Relaxed structures: Pnma SrHfO3(101) on Pnnm FeP2(101)

1 cell of SrHfO3(101) on 2 of FeP2(101), with [010] along [11-1]; the film is strained by −2.5% and −2.6% in the plane and +1.9% along its normal. The learned potential PET-MAD placed the film on the substrate, for up to three pairs of terminations. DFT then relaxed up to 6 Å on each side of the interface, with the rest of the substrate held and the rest of the film rigid, and the same atoms of each slab alone.

The interface (40 Fe, 20 Hf, 60 O, 80 P and 20 Sr atoms), relaxed in r2SCAN+rVV10:
220
Lattice="5.6158 5.6211 0 -5.6158 5.6211 0 0 0 56" pbc="T T F"
P -0.217 3.595 6.722
P -3.027 4.847 6.72
P 2.589 4.847 6.72
P -0.216 9.216 6.722
Fe -2.224 2.865 7.067
Fe -5.032 5.574 7.064
Fe 0.584 5.574 7.064
Fe -2.224 8.486 7.067
P 1.336 2.056 7.205
P -1.471 6.381 7.205
P 4.145 6.381 7.205
P 1.336 7.677 7.205
P -1.505 3.536 8.962
P -4.311 4.899 8.959
P 1.305 4.899 8.959
P -1.505 9.157 8.962
Fe 2.03 2.805 9.369
Fe -0.775 5.629 9.37
Fe 4.841 5.629 9.37
Fe 2.03 8.426 9.369
P -0.017 2.064 9.749
P -2.823 6.369 9.749
P 2.793 6.369 9.749
P -0.017 7.685 9.749
P -2.808 3.545 11.307
P 2.808 3.545 11.307
P 0 4.886 11.307
P 0 10.508 11.307
Fe 0.736 2.811 11.713
Fe -2.072 5.621 11.713
Fe 3.544 5.621 11.713
Fe 0.736 8.432 11.713
P -1.337 2.076 12.118
P -4.144 6.356 12.118
P 1.471 6.356 12.118
P -1.336 7.697 12.118
P 1.499 3.545 13.681
P -1.309 4.886 13.681
P 4.307 4.886 13.681
P 1.499 9.166 13.681
Fe -0.573 2.811 14.087
Fe -3.381 5.621 14.087
Fe 2.235 5.621 14.087
Fe -0.573 8.432 14.087
P 0.163 0.735 14.492
P 0.163 6.356 14.492
P -2.645 7.697 14.492
P 2.971 7.697 14.492
P 0.191 3.545 16.055
P -2.617 4.886 16.055
P 2.999 4.886 16.055
P 0.191 9.166 16.055
Fe -1.881 2.811 16.461
Fe -4.689 5.621 16.461
Fe 0.927 5.621 16.461
Fe -1.881 8.432 16.461
P 1.662 2.076 16.866
P -1.146 6.356 16.866
P 4.47 6.356 16.866
P 1.662 7.697 16.866
P -1.118 3.545 18.429
P -3.925 4.886 18.429
P 1.69 4.886 18.429
P -1.118 9.166 18.429
Fe 2.426 2.811 18.835
Fe -0.382 5.621 18.835
Fe 5.234 5.621 18.835
Fe 2.426 8.432 18.835
P 0.354 2.076 19.24
P -2.454 6.356 19.24
P 3.162 6.356 19.24
P 0.354 7.697 19.24
P -2.426 3.545 20.803
P 3.19 3.545 20.803
P 0.382 4.886 20.803
P 0.382 10.508 20.803
Fe 1.117 2.81 21.209
Fe -1.69 5.621 21.209
Fe 3.925 5.621 21.209
Fe 1.117 8.432 21.209
P -0.955 2.076 21.614
P -3.762 6.356 21.614
P 1.853 6.356 21.614
P -0.955 7.697 21.614
P 1.881 3.545 23.177
P -0.927 4.886 23.177
P 4.689 4.886 23.177
P 1.881 9.166 23.177
Fe -0.191 2.811 23.583
Fe -2.999 5.621 23.583
Fe 2.617 5.621 23.583
Fe -0.191 8.432 23.583
P 0.552 0.737 23.979
P 0.547 6.353 23.983
P -2.252 7.697 23.99
P 3.364 7.698 23.993
P 0.569 3.565 25.55
P -2.247 4.878 25.532
P 3.372 4.892 25.541
P 0.566 9.19 25.535
Fe -1.468 2.833 25.961
Fe -4.322 5.621 25.955
Fe 1.295 5.615 25.952
Fe -1.484 8.458 25.972
P 2.052 2.104 26.345
P 2.04 7.715 26.314
P -0.804 6.349 26.429
P 4.863 6.367 26.38
P -3.572 4.802 27.947
P 2.046 4.847 27.944
P -0.75 3.522 28.032
P -0.716 9.153 27.958
Fe 2.798 8.365 28.227
P -2.05 6.301 28.312
P 3.55 6.372 28.347
Fe -2.777 8.406 28.313
Fe -5.58 5.61 28.432
Fe 0.069 5.587 28.53
P 0.788 2.053 28.789
P 0.797 7.678 28.801
O 0.532 8.102 30.448
O 0.562 2.447 30.454
O -2.355 8.695 30.463
O -0.057 10.958 30.522
Hf 1.658 4.302 30.619
Hf -1.276 1.4 30.743
Hf -3.935 4.316 30.651
O -0.056 5.364 30.657
Hf -1.316 6.997 30.666
O -2.441 2.986 31.136
O 2.848 5.771 31.225
O -2.781 5.796 31.263
Sr -1.252 9.889 32.628
O 1.458 3.948 32.681
Sr 1.514 7.186 32.684
O -1.093 7.366 32.709
O 1.204 9.793 32.716
O -0.841 1.452 32.758
Sr -1.134 4.232 32.758
Sr -4.008 7.042 32.899
O -2.398 5.438 34.479
O 3.295 5.354 34.6
O 0.479 5.964 34.606
O 2.705 8.191 34.601
Hf -1.224 1.452 34.808
Hf -4.033 4.259 34.786
Hf 1.575 4.271 34.791
Hf -1.216 7.065 34.803
O -0.131 3.17 34.992
O -5.147 5.949 35.043
O -2.909 8.198 34.98
O -0.062 8.716 35.113
Sr 1.528 7.129 36.743
Sr 4.311 4.347 36.8
O -3.701 4.282 36.873
O 1.597 4.593 36.871
O -1.232 6.736 36.873
Sr -3.946 6.983 36.943
O 4.067 7.044 36.872
Sr -1.162 4.202 36.999
O 0.408 2.628 38.635
O -2.347 8.743 38.711
O -0.089 11.003 38.722
O 0.489 8.17 38.759
Hf -1.217 1.444 38.949
Hf -4.024 4.254 38.949
Hf 1.591 4.255 38.949
Hf -1.217 7.064 38.948
O -2.925 5.961 39.142
O -2.348 3.121 39.182
O -0.09 5.382 39.19
O 2.773 5.881 39.266
Sr -1.272 9.931 40.899
O -0.884 1.463 41.029
O 1.585 3.917 41.029
Sr 1.511 7.149 40.956
O -1.202 7.395 41.027
O 1.268 9.846 41.028
Sr -1.129 4.164 41.099
Sr -3.962 7.004 41.155
O -2.391 5.43 42.791
O 3.305 5.351 42.915
O 0.47 5.924 42.867
O 2.728 8.184 42.878
Hf -1.208 1.435 43.105
Hf -4.016 4.245 43.105
Hf 1.6 4.245 43.104
Hf -1.208 7.057 43.105
O -0.108 3.142 43.297
O -5.147 5.923 43.338
O -2.889 8.184 43.346
O -0.026 8.683 43.422
Sr 1.555 7.102 45.069
Sr -1.281 9.941 45.114
O -3.723 4.271 45.176
O 1.629 4.536 45.18
O -1.235 6.757 45.175
Sr -3.948 6.985 45.231
O 4.12 7.022 45.182
Sr -1.173 4.21 45.272
O 0.499 2.537 47.049
O 0.547 8.109 47.094
O -2.279 8.794 47.12
O -0.14 10.935 47.121
Hf -1.223 1.431 47.301
Hf -4.011 4.248 47.297
Hf 1.603 4.262 47.299
Hf -1.212 7.049 47.296
O -2.262 3.187 47.407
O -0.154 5.299 47.405
O -2.972 6.008 47.413
O 2.686 5.968 47.553
Sr 1.445 7.208 49.24
Sr -1.22 9.879 49.173
O -0.949 1.506 49.348
O 1.527 3.989 49.347
Sr -1.089 4.124 49.291
Sr -4.073 7.117 49.263
O -1.096 7.269 49.335
O 1.384 9.749 49.337

The strained slab of Pnma SrHfO3(101) alone (20 Hf, 60 O and 20 Sr atoms), relaxed in r2SCAN+rVV10:
100
Lattice="5.6158 5.6211 0 -5.6158 5.6211 0 0 0 33.6" pbc="T T F"
O 0.263 2.794 7.202
O 0.418 8.259 7.442
O -2.444 8.643 7.513
O 0.035 11.125 7.514
Hf -1.142 1.484 7.738
Hf 1.571 4.199 7.739
Hf -4.056 4.256 7.779
Hf -1.199 7.117 7.78
O 2.888 5.787 7.879
O -2.493 2.97 8.021
O 0.087 5.554 8.024
O -2.712 5.772 7.958
Sr 4.33 4.344 9.512
Sr 1.573 7.104 9.532
O -0.833 1.495 9.714
O 1.561 3.887 9.715
Sr -1.165 4.222 9.699
O -1.19 7.452 9.742
O 1.227 9.867 9.741
Sr -3.917 6.977 9.816
O -2.386 5.445 11.466
O 3.314 5.359 11.573
O 0.492 5.959 11.552
O 2.715 8.185 11.559
Hf -1.206 1.46 11.801
Hf -4.014 4.251 11.812
Hf 1.594 4.264 11.802
Hf -1.192 7.074 11.813
O -0.125 3.18 11.99
O -5.133 5.954 12.025
O -2.894 8.196 12.032
O -0.026 8.704 12.159
Sr 1.545 7.131 13.742
Sr 4.328 4.348 13.799
O -3.683 4.284 13.871
O 1.615 4.595 13.87
O -1.214 6.738 13.871
Sr -3.928 6.985 13.942
O 4.085 7.046 13.871
Sr -1.145 4.203 13.997
O 0.426 2.63 15.634
O -2.329 8.745 15.709
O -0.071 11.005 15.721
O 0.506 8.171 15.757
Hf -1.199 1.445 15.948
Hf -4.007 4.256 15.948
Hf 1.609 4.257 15.947
Hf -1.199 7.066 15.947
O -2.907 5.962 16.14
O -2.33 3.122 16.181
O -0.072 5.384 16.188
O 2.791 5.883 16.265
Sr -1.254 9.933 17.898
O -0.867 1.465 18.027
O 1.602 3.919 18.027
Sr 1.529 7.15 17.955
O -1.185 7.397 18.026
O 1.285 9.848 18.027
Sr -1.112 4.166 18.098
Sr -3.944 7.005 18.153
O -2.373 5.432 19.79
O 3.323 5.352 19.913
O 0.487 5.926 19.866
O 2.745 8.185 19.877
Hf -1.19 1.437 20.104
Hf -3.998 4.247 20.104
Hf 1.617 4.247 20.103
Hf -1.191 7.059 20.103
O -0.091 3.143 20.296
O -5.13 5.924 20.337
O -2.872 8.186 20.344
O -0.008 8.685 20.421
Sr 1.573 7.103 22.067
Sr -1.263 9.943 22.113
O -3.705 4.273 22.175
O 1.646 4.538 22.179
O -1.217 6.758 22.173
Sr -3.931 6.987 22.23
O 4.138 7.024 22.181
Sr -1.156 4.212 22.27
O 0.516 2.539 24.048
O 0.564 8.11 24.093
O -2.261 8.796 24.119
O -0.122 10.937 24.12
Hf -1.206 1.433 24.299
Hf -3.993 4.249 24.296
Hf 1.621 4.264 24.298
Hf -1.194 7.051 24.295
O -2.245 3.189 24.406
O -0.137 5.301 24.404
O -2.954 6.01 24.412
O 2.703 5.97 24.552
Sr 1.462 7.21 26.239
Sr -1.202 9.88 26.172
O -0.932 1.507 26.346
O 1.545 3.991 26.346
Sr -1.072 4.125 26.29
Sr -4.055 7.119 26.262
O -1.079 7.271 26.334
O 1.402 9.751 26.335

The interface (40 Fe, 20 Hf, 60 O, 80 P and 20 Sr atoms), relaxed in r2SCAN+rVV10:
220
Lattice="5.6158 5.6211 0 -5.6158 5.6211 0 0 0 57.6" pbc="T T F"
P -0.217 3.595 7.159
P -3.027 4.847 7.157
P 2.589 4.847 7.157
P -0.216 9.216 7.159
Fe -2.224 2.865 7.504
Fe -5.032 5.574 7.501
Fe 0.584 5.574 7.501
Fe -2.224 8.486 7.504
P 1.336 2.056 7.642
P -1.471 6.381 7.642
P 4.145 6.381 7.642
P 1.336 7.677 7.642
P -1.505 3.536 9.399
P -4.311 4.899 9.396
P 1.305 4.899 9.396
P -1.505 9.157 9.399
Fe 2.03 2.805 9.806
Fe -0.775 5.629 9.807
Fe 4.841 5.629 9.807
Fe 2.03 8.426 9.806
P -0.017 2.064 10.187
P -2.823 6.369 10.186
P 2.793 6.369 10.186
P -0.017 7.685 10.187
P -2.808 3.545 11.744
P 2.808 3.545 11.744
P 0 4.886 11.744
P 0 10.508 11.744
Fe 0.736 2.811 12.15
Fe -2.072 5.621 12.15
Fe 3.544 5.621 12.15
Fe 0.736 8.432 12.15
P -1.337 2.076 12.555
P -4.144 6.356 12.555
P 1.471 6.356 12.555
P -1.336 7.697 12.555
P 1.499 3.545 14.118
P -1.309 4.886 14.118
P 4.307 4.886 14.118
P 1.499 9.166 14.118
Fe -0.573 2.811 14.524
Fe -3.381 5.621 14.524
Fe 2.235 5.621 14.524
Fe -0.573 8.432 14.524
P 0.163 0.735 14.929
P 0.163 6.356 14.929
P -2.645 7.697 14.929
P 2.971 7.697 14.929
P 0.191 3.545 16.492
P -2.617 4.886 16.492
P 2.999 4.886 16.492
P 0.191 9.166 16.492
Fe -1.881 2.811 16.898
Fe -4.689 5.621 16.898
Fe 0.927 5.621 16.898
Fe -1.881 8.432 16.898
P 1.662 2.076 17.303
P -1.146 6.356 17.303
P 4.47 6.356 17.303
P 1.662 7.697 17.303
P -1.118 3.545 18.866
P -3.925 4.886 18.866
P 1.69 4.886 18.866
P -1.118 9.166 18.866
Fe 2.426 2.811 19.272
Fe -0.382 5.621 19.272
Fe 5.234 5.621 19.272
Fe 2.426 8.432 19.272
P 0.354 2.076 19.677
P -2.454 6.356 19.677
P 3.162 6.356 19.677
P 0.354 7.697 19.677
P -2.426 3.545 21.241
P 3.19 3.545 21.241
P 0.382 4.886 21.241
P 0.382 10.508 21.241
Fe 1.117 2.81 21.646
Fe -1.69 5.621 21.646
Fe 3.925 5.621 21.646
Fe 1.117 8.432 21.646
P -0.955 2.076 22.052
P -3.762 6.356 22.052
P 1.853 6.356 22.052
P -0.955 7.697 22.052
P 1.881 3.545 23.614
P -0.927 4.886 23.614
P 4.689 4.886 23.614
P 1.881 9.166 23.614
Fe -0.191 2.811 24.02
Fe -2.999 5.621 24.02
Fe 2.617 5.621 24.02
Fe -0.191 8.432 24.02
P 0.557 0.731 24.424
P 0.558 6.352 24.424
P -2.258 7.707 24.442
P 3.358 7.705 24.439
P 0.57 3.551 26.003
P -2.233 4.888 25.97
P 3.382 4.887 25.977
P 0.568 9.173 26.004
Fe -1.469 2.833 26.393
Fe -4.283 5.618 26.396
Fe 1.335 5.614 26.393
Fe -1.467 8.453 26.397
P -0.75 0.761 26.734
P -0.746 6.38 26.725
P 2.05 2.067 26.806
P 2.049 7.686 26.8
P -3.664 4.857 28.474
P 1.948 4.856 28.492
P -0.861 3.596 28.573
Fe -0.09 5.717 28.642
P -0.86 9.217 28.608
Fe -0.093 0.099 28.653
Fe 2.696 2.753 28.728
Fe 2.696 8.374 28.718
P -2.102 6.372 28.934
P 3.511 6.368 28.946
P 0.687 2.092 29.471
P 0.705 7.689 29.479
O 0.511 2.298 31.228
O 0.567 7.82 31.239
Sr -4.779 5.071 31.415
Sr -2.106 2.366 31.541
Sr 0.661 5.121 31.493
O -2.19 5.323 31.562
O 3.131 5.519 31.562
Sr -2.076 7.962 31.559
O -0.523 9.676 33.246
O -3.322 3.441 33.397
O 2.293 3.448 33.361
Hf -2.209 5.192 33.524
Hf 3.388 5.19 33.471
O -3.99 6.237 33.474
Hf 0.635 2.345 33.562
O -0.508 4.045 33.589
Hf 0.591 7.996 33.6
O -1.096 1.264 33.728
O -1.133 6.923 33.717
O 1.647 6.293 33.792
Sr -5.097 5.229 35.518
Sr -2.283 2.424 35.563
O 0.826 2.409 35.604
O 3.387 4.896 35.638
O -2.526 5.14 35.645
O 0.566 8.328 35.605
Sr 0.639 5.09 35.679
Sr -2.196 7.965 35.723
O -0.614 6.371 37.387
O -0.534 0.67 37.511
O -1.111 3.503 37.475
O 2.246 6.865 37.463
Hf 0.569 2.376 37.702
Hf -2.239 5.186 37.701
Hf 3.376 5.186 37.701
Hf 0.569 7.998 37.701
O 1.669 4.082 37.894
O -3.371 6.863 37.935
O -1.112 9.125 37.942
O -3.865 4.003 38.018
Sr -2.294 2.431 39.651
Sr -5.127 5.27 39.709
O 0.245 2.346 39.78
O -1.907 5.206 39.781
O 3.391 5.517 39.779
O 0.562 7.66 39.781
Sr 0.631 5.125 39.907
Sr -2.152 7.907 39.851
O 2.202 3.552 41.543
O -3.911 6.305 41.631
O -0.553 9.667 41.619
O -3.333 3.472 41.667
Hf 0.577 2.367 41.857
Hf -2.231 5.178 41.858
Hf 3.385 5.179 41.857
Hf 0.577 7.988 41.857
O -1.131 6.884 42.05
O -0.554 4.044 42.09
O 1.704 6.306 42.098
O -1.049 1.184 42.174
Sr -5.094 5.233 43.807
O 0.91 2.387 43.937
Sr -2.311 2.451 43.865
O 3.379 4.84 43.937
O -2.554 5.148 43.936
O 0.592 8.319 43.935
Sr 0.664 5.087 44.007
Sr -2.168 7.927 44.063
O -0.597 6.354 45.699
O -0.517 0.653 45.823
O -1.094 3.486 45.787
O 2.263 6.848 45.775
Hf 0.589 2.355 46.009
Hf -2.227 5.179 46.002
Hf 3.399 5.167 46.008
Hf 0.575 7.985 46.001
O 1.671 4.084 46.217
O -3.336 6.87 46.249
O -3.86 3.997 46.342
O -1.116 9.094 46.253
Sr -2.308 2.446 48.009
O 0.229 2.33 48.09
Sr -5.067 5.208 48.127
O -1.879 5.167 48.074
O 3.419 5.529 48.088
O 0.587 7.63 48.072
Sr 0.655 5.1 48.279
Sr -2.192 7.949 48.275
O -3.776 6.436 49.836
O -0.687 9.528 49.824
O -3.492 3.625 49.894
O 2.125 3.626 49.908
Hf -2.181 5.174 50.044
Hf 0.58 7.936 50.041
Hf 0.519 2.344 50.07
Hf 3.408 5.235 50.067
O -0.617 3.975 50.311
O 1.773 6.367 50.304
O -1.068 6.822 50.325
O -0.954 1.086 50.533

The strained slab of Pnma SrHfO3(101) alone (20 Hf, 60 O and 20 Sr atoms), relaxed in r2SCAN+rVV10:
100
Lattice="5.6158 5.6211 0 -5.6158 5.6211 0 0 0 33.6" pbc="T T F"
O 0.403 2.28 7.258
Sr -5.085 5.271 7.319
O -1.97 5.265 7.273
O 3.509 5.402 7.259
O 0.533 7.765 7.274
Sr -2.112 2.293 7.358
Sr 0.659 5.144 7.445
Sr -2.022 7.818 7.386
O 2.364 3.433 9.081
O -3.215 3.395 9.204
O -3.922 6.217 9.206
O -0.416 9.726 9.202
Hf 0.656 2.35 9.311
Hf 3.446 5.143 9.311
Hf -2.175 5.154 9.319
Hf 0.643 7.976 9.32
O -1.072 1.25 9.537
O -0.429 4.088 9.478
O 1.709 6.23 9.485
O -1.113 6.911 9.511
Sr -5.018 5.2 11.34
Sr -2.234 2.414 11.384
O 0.915 2.377 11.424
O 3.422 4.877 11.424
O -2.462 5.131 11.427
O 0.66 8.268 11.428
Sr 0.708 5.089 11.501
Sr -2.127 7.926 11.542
O -0.548 6.346 13.191
O -0.467 0.645 13.315
O -1.045 3.478 13.279
O 2.313 6.84 13.267
Hf 0.635 2.351 13.506
Hf -2.173 5.161 13.505
Hf 3.442 5.161 13.505
Hf 0.635 7.973 13.505
O 1.735 4.057 13.698
O -3.304 6.838 13.739
O -1.046 9.1 13.746
O -3.799 3.978 13.822
Sr -2.228 2.407 15.455
Sr -5.061 5.245 15.513
O 0.311 2.321 15.585
O -1.84 5.181 15.585
O 3.457 5.492 15.584
O 0.628 7.635 15.585
Sr 0.698 5.1 15.711
Sr -2.086 7.882 15.655
O 2.268 3.527 17.348
O -3.844 6.28 17.435
O -0.487 9.642 17.423
O -3.267 3.447 17.471
Hf 0.644 2.342 17.662
Hf -2.164 5.153 17.662
Hf 3.451 5.154 17.661
Hf 0.643 7.963 17.661
O -0.488 4.019 17.895
O 1.77 6.281 17.902
O -1.064 6.859 17.854
O -0.982 1.159 17.978
Sr -5.027 5.209 19.611
Sr -2.244 2.426 19.669
O 0.976 2.362 19.741
O 3.445 4.816 19.741
O -2.488 5.123 19.741
O 0.658 8.294 19.74
Sr 0.731 5.062 19.811
Sr -2.102 7.902 19.867
O -0.531 6.329 21.504
O -0.45 0.628 21.627
O -1.028 3.461 21.591
O 2.33 6.823 21.579
Hf 0.655 2.33 21.814
Hf 3.466 5.142 21.812
Hf -2.16 5.154 21.807
Hf 0.642 7.96 21.805
O 1.737 4.059 22.022
O -3.793 3.972 22.146
O -3.269 6.845 22.053
O -1.05 9.069 22.058
Sr -2.242 2.421 23.813
O 0.296 2.305 23.895
O -1.812 5.142 23.878
Sr -5.001 5.183 23.931
O 3.485 5.505 23.892
O 0.653 7.605 23.876
Sr 0.722 5.075 24.083
Sr -2.126 7.924 24.079
O -3.71 6.411 25.64
O -0.62 9.503 25.628
O -3.425 3.6 25.698
O 2.191 3.601 25.712
Hf -2.115 5.149 25.849
Hf 0.646 7.911 25.845
Hf 0.586 2.319 25.874
Hf 3.475 5.21 25.871
O -0.55 3.95 26.115
O 1.839 6.343 26.108
O -1.002 6.797 26.129
O -0.887 1.061 26.337
